Relaxed crystal structures

Gd3Au3Sb4 (I-43d), relaxed in r2SCAN+rVV10:
{"group": "I-43d", "cell": {"a": 9.906}, "sites": [["Gd", "12a", 0.375, 0, 0.25], ["Au", "12b", 0.875, 0, 0.25], ["Sb", "16c", 0.0869, 0.0869, 0.0869]]}

NaAuSb (P63mc), relaxed in r2SCAN+rVV10:
{"group": "P6_3mc", "cell": {"a": 4.708, "c": 6.949}, "sites": [["Na", "2a", 0, 0, 0], ["Au", "2b", "1/3", "2/3", 0.3054], ["Sb", "2b", "1/3", "2/3", 0.7234]]}

KAuSb (P63/mmc), relaxed in r2SCAN+rVV10:
{"group": "P6_3/mmc", "cell": {"a": 4.577, "c": 10.286}, "sites": [["K", "2a", 0, 0, 0], ["Au", "2c", "1/3", "2/3", 0.25], ["Sb", "2d", "1/3", "2/3", 0.75]]}

K2Au3Sb2 (P3m1), relaxed in r2SCAN+rVV10:
{"group": "P3m1", "cell": {"a": 6.588, "c": 12.371}, "sites": [["Au", "3d", 0.5176, 0.4824, 0], ["Au", "3d", 0.1509, 0.8491, 0.4825], ["Sb", "1b", "1/3", "2/3", 0.1236], ["Sb", "1b", "1/3", "2/3", 0.3564], ["Sb", "1a", 0, 0, 0.6462], ["Sb", "1c", "2/3", "1/3", 0.8339], ["K", "1c", "2/3", "1/3", 0.5433], ["K", "1b", "1/3", "2/3", 0.7425], ["K", "1a", 0, 0, 0.9211], ["K", "1a", 0, 0, 0.2382]]}

Na4AuSb2 (R-3m), relaxed in r2SCAN+rVV10:
{"group": "R-3m", "cell": {"a": 5.137, "c": 28.018}, "sites": [["Au", "3a", 0, 0, 0], ["Sb", "6c", 0, 0, 0.0918], ["Na", "6c", 0, 0, 0.2055], ["Na", "6c", 0, 0, 0.3786]]}

Li5AuSb2 (R-3m), relaxed in r2SCAN+rVV10:
{"group": "R-3m", "cell": {"a": 4.657, "c": 25.786}, "sites": [["Au", "3a", 0, 0, 0], ["Sb", "6c", 0, 0, 0.1014], ["Li", "3b", 0, 0, 0.5], ["Li", "6c", 0, 0, 0.215], ["Li", "6c", 0, 0, 0.3855]]}

Na5AuSb2 (R-3m), relaxed in r2SCAN:
{"group": "R-3m", "cell": {"a": 5.278, "c": 27.164}, "sites": [["Au", "3a", 0, 0, 0], ["Sb", "6c", 0, 0, 0.0968], ["Na", "3b", 0, 0, 0.5], ["Na", "6c", 0, 0, 0.2181], ["Na", "6c", 0, 0, 0.3757]]}
